Relaxed structures: R3m GeTe(11-20) on R-3c NaNO3(10-14)

3 cells of GeTe(11-20) on 2 of NaNO3(10-14), with [1-102] along [20-2-1]; the film is strained by +4.6% and −2.5% in the plane and +0.7% along its normal. The learned potential PET-MAD placed the film on the substrate, for up to three pairs of terminations. DFT then relaxed up to 6 Å on each side of the interface, with the rest of the substrate held and the rest of the film rigid, and the same atoms of each slab alone.

The interface (33 Ge, 28 N, 28 Na, 84 O and 33 Te atoms), relaxed in r2SCAN+rVV10:
206
Lattice="0 7.8798 0 -10.0689 0 0 0 0 56" pbc="T T F"
O -6.904 1.678 6.531
O -1.869 1.678 6.531
O -8.222 5.631 6.522
O -3.188 5.631 6.522
O -8.817 2.44 7.189
O -3.783 2.44 7.189
N -7.562 2.457 7.23
N -2.528 2.457 7.23
N -7.56 6.4 7.23
O -6.305 6.378 7.188
N -2.526 6.4 7.23
O -1.27 6.378 7.188
Na -5.05 0.474 7.328
Na -0.015 0.474 7.328
Na -10.067 4.418 7.323
Na -5.032 4.418 7.323
O -6.986 3.282 7.985
O -1.951 3.282 7.985
O -8.134 7.218 7.994
O -3.099 7.218 7.994
O -5.686 0.909 9.536
O -0.652 0.909 9.536
O -9.425 4.844 9.534
O -4.391 4.844 9.534
O -8.827 1.679 10.246
O -3.793 1.679 10.246
O -6.282 5.618 10.243
O -1.248 5.618 10.243
N -5.042 1.691 10.267
N -0.007 1.691 10.267
Na -7.546 3.64 10.256
Na -2.511 3.64 10.256
N -5.034 5.628 10.264
N 0.001 5.628 10.264
Na -7.564 7.581 10.257
Na -2.529 7.581 10.257
O -5.648 2.485 11.016
O -0.613 2.485 11.016
O -9.461 6.421 11.014
O -4.427 6.421 11.014
O -6.923 0.12 12.511
O -1.888 0.12 12.511
O -8.181 4.06 12.511
O -3.146 4.06 12.511
O -8.81 0.924 13.247
N -7.552 0.924 13.247
O -3.776 0.924 13.247
N -2.517 0.924 13.247
Na -5.035 2.894 13.247
Na 0 2.894 13.247
N -7.552 4.864 13.247
O -6.293 4.864 13.247
N -2.517 4.864 13.247
O -1.259 4.864 13.247
Na -5.035 6.833 13.247
Na 0 6.833 13.247
O -6.923 1.727 13.983
O -1.888 1.727 13.983
O -8.181 5.667 13.983
O -3.146 5.667 13.983
O -9.44 3.336 15.455
O -4.405 3.336 15.455
O -5.664 7.276 15.455
O -0.629 7.276 15.455
O -8.811 0.2 16.19
N -5.035 0.2 16.19
O -3.776 0.2 16.19
N 0 0.2 16.19
Na -7.552 2.17 16.19
Na -2.517 2.17 16.19
O -6.293 4.14 16.19
N -5.035 4.14 16.19
O -1.258 4.14 16.19
N 0 4.14 16.19
Na -7.552 6.11 16.19
Na -2.517 6.11 16.19
O -5.664 1.004 16.926
O -0.629 1.004 16.926
O -9.44 4.944 16.926
O -4.405 4.944 16.926
O -8.181 2.613 18.398
O -3.146 2.613 18.398
O -6.923 6.553 18.398
O -1.888 6.553 18.398
Na -5.035 1.447 19.134
Na 0 1.447 19.134
N -7.552 3.417 19.134
O -6.293 3.417 19.134
N -2.517 3.417 19.134
O -1.259 3.417 19.134
Na -5.035 5.387 19.134
Na 0 5.387 19.134
O -8.81 7.357 19.134
N -7.552 7.357 19.134
O -3.776 7.357 19.134
N -2.517 7.357 19.134
O -6.923 0.281 19.869
O -1.888 0.281 19.869
O -8.181 4.221 19.869
O -3.146 4.221 19.869
O -9.449 1.884 21.36
O -4.41 1.862 21.367
O -5.653 5.794 21.359
O -0.622 5.849 21.37
Na -7.564 0.72 22.129
Na -2.503 0.687 22.097
O -6.266 2.663 22.148
N -5.014 2.655 22.124
O -1.265 2.681 22.07
N -0.014 2.682 22.087
Na -7.547 4.626 22.102
Na -2.506 4.668 22.125
N -10.044 6.628 22.107
O -8.793 6.609 22.108
N -5.05 6.595 22.106
O -3.799 6.62 22.108
O -9.458 3.48 22.823
O -5.694 7.377 22.843
O -0.583 7.434 22.847
O -4.372 3.444 22.854
O -1.845 5.163 24.338
O -3.069 1.034 24.355
O -8.15 1.18 24.385
O -6.987 4.936 24.364
N -2.464 1.96 24.961
O -1.208 1.958 24.97
N -7.546 5.85 25.027
Na -5.008 7.866 25.021
Na -10.049 3.918 25.051
Na -5.03 3.949 25.068
O -8.803 5.889 25.066
Na -10.065 7.845 25.111
N -7.574 1.938 25.199
O -3.712 5.914 25.151
N -2.457 5.886 25.161
O -6.32 1.94 25.269
O -3.089 2.843 25.559
O -6.87 6.683 25.642
O -8.24 2.669 25.965
O -1.819 6.569 25.992
Te -2.12 1.731 28.429
Te -5.517 4.386 28.354
Te -8.882 7.071 28.433
Ge -7 2.162 28.507
Ge -0.292 4.851 28.511
Ge -3.657 7.429 28.539
Ge -3.783 3.372 30.246
Ge -0.403 0.778 30.32
Te -8.864 3.148 30.343
Te -2.158 5.743 30.346
Ge -7.132 6.056 30.308
Te -5.495 0.507 30.418
Te -2.195 1.845 32.615
Te -5.543 4.461 32.589
Te -8.904 7.072 32.596
Ge -7.176 2.316 32.658
Ge -0.466 4.914 32.675
Ge -3.823 7.561 32.672
Te -5.561 0.551 34.669
Ge -0.543 0.956 34.662
Te -8.917 3.177 34.669
Ge -3.9 3.582 34.662
Te -2.204 5.804 34.669
Ge -7.256 6.209 34.662
Te -2.204 1.864 36.773
Ge -7.256 2.269 36.765
Te -5.561 4.491 36.773
Ge -0.543 4.896 36.765
Te -8.917 7.117 36.773
Ge -3.9 7.522 36.765
Te -5.561 0.551 38.876
Ge -0.543 0.956 38.869
Te -8.917 3.177 38.876
Ge -3.9 3.582 38.869
Te -2.204 5.804 38.876
Ge -7.256 6.209 38.869
Te -2.204 1.864 40.979
Ge -7.256 2.269 40.972
Te -5.561 4.491 40.979
Ge -0.543 4.896 40.972
Te -8.917 7.117 40.979
Ge -3.9 7.522 40.972
Te -5.561 0.551 43.082
Ge -0.543 0.956 43.075
Te -8.917 3.177 43.082
Ge -3.9 3.582 43.075
Te -2.204 5.804 43.082
Ge -7.256 6.209 43.075
Ge -7.189 2.297 45.09
Ge -0.477 4.923 45.09
Ge -3.833 7.55 45.09
Te -2.185 1.835 45.156
Te -5.542 4.462 45.156
Te -8.898 7.088 45.156
Te -5.532 0.49 47.405
Te -8.889 3.117 47.405
Te -2.176 5.743 47.405
Ge -0.466 0.745 47.545
Ge -3.822 3.372 47.545
Ge -7.179 5.999 47.545
Ge -7.048 2.135 49.233
Ge -0.335 4.761 49.233
Ge -3.691 7.388 49.233
Te -2.181 1.761 49.447
Te -5.537 4.388 49.447
Te -8.893 7.015 49.447

The strained slab of R3m GeTe(11-20) alone (33 Ge and 33 Te atoms), relaxed in r2SCAN+rVV10:
66
Lattice="0 7.8798 0 -10.0689 0 0 0 0 34.56" pbc="T T F"
Te -2.157 1.71 6.757
Te -5.515 4.338 6.755
Te -8.869 6.964 6.755
Ge -7.014 2.126 6.943
Ge -0.3 4.752 6.943
Ge -3.658 7.379 6.946
Ge -0.425 0.718 8.645
Ge -3.784 3.345 8.645
Ge -7.14 5.971 8.645
Te -5.513 0.46 8.78
Te -8.867 3.086 8.779
Te -2.154 5.712 8.779
Te -2.18 1.791 11.001
Te -5.537 4.417 11.001
Te -8.892 7.044 11.001
Ge -7.17 2.27 11.082
Ge -0.456 4.897 11.082
Ge -3.813 7.523 11.081
Te -5.551 0.514 13.08
Ge -0.534 0.919 13.073
Te -8.908 3.141 13.08
Ge -3.891 3.546 13.073
Te -2.195 5.767 13.08
Ge -7.247 6.173 13.073
Te -2.195 1.828 15.183
Ge -7.247 2.233 15.176
Te -5.551 4.454 15.183
Ge -0.534 4.859 15.176
Te -8.908 7.081 15.183
Ge -3.891 7.486 15.176
Te -5.551 0.514 17.287
Ge -0.534 0.919 17.279
Te -8.908 3.141 17.287
Ge -3.891 3.546 17.279
Te -2.195 5.767 17.287
Ge -7.247 6.173 17.279
Te -2.195 1.828 19.39
Ge -7.247 2.233 19.383
Te -5.551 4.454 19.39
Ge -0.534 4.859 19.383
Te -8.908 7.081 19.39
Ge -3.891 7.486 19.383
Te -5.551 0.514 21.493
Ge -0.534 0.919 21.486
Te -8.908 3.141 21.493
Ge -3.891 3.546 21.486
Te -2.195 5.767 21.493
Ge -7.247 6.173 21.486
Ge -7.18 2.26 23.5
Ge -0.468 4.887 23.5
Ge -3.824 7.514 23.5
Te -2.176 1.798 23.567
Te -5.533 4.425 23.567
Te -8.889 7.052 23.567
Te -5.523 0.454 25.816
Te -8.88 3.08 25.816
Te -2.167 5.707 25.816
Ge -0.457 0.709 25.955
Ge -3.813 3.336 25.955
Ge -7.17 5.962 25.955
Ge -7.038 2.098 27.643
Ge -0.326 4.725 27.643
Ge -3.682 7.352 27.643
Te -2.172 1.725 27.858
Te -5.528 4.352 27.858
Te -8.884 6.978 27.858
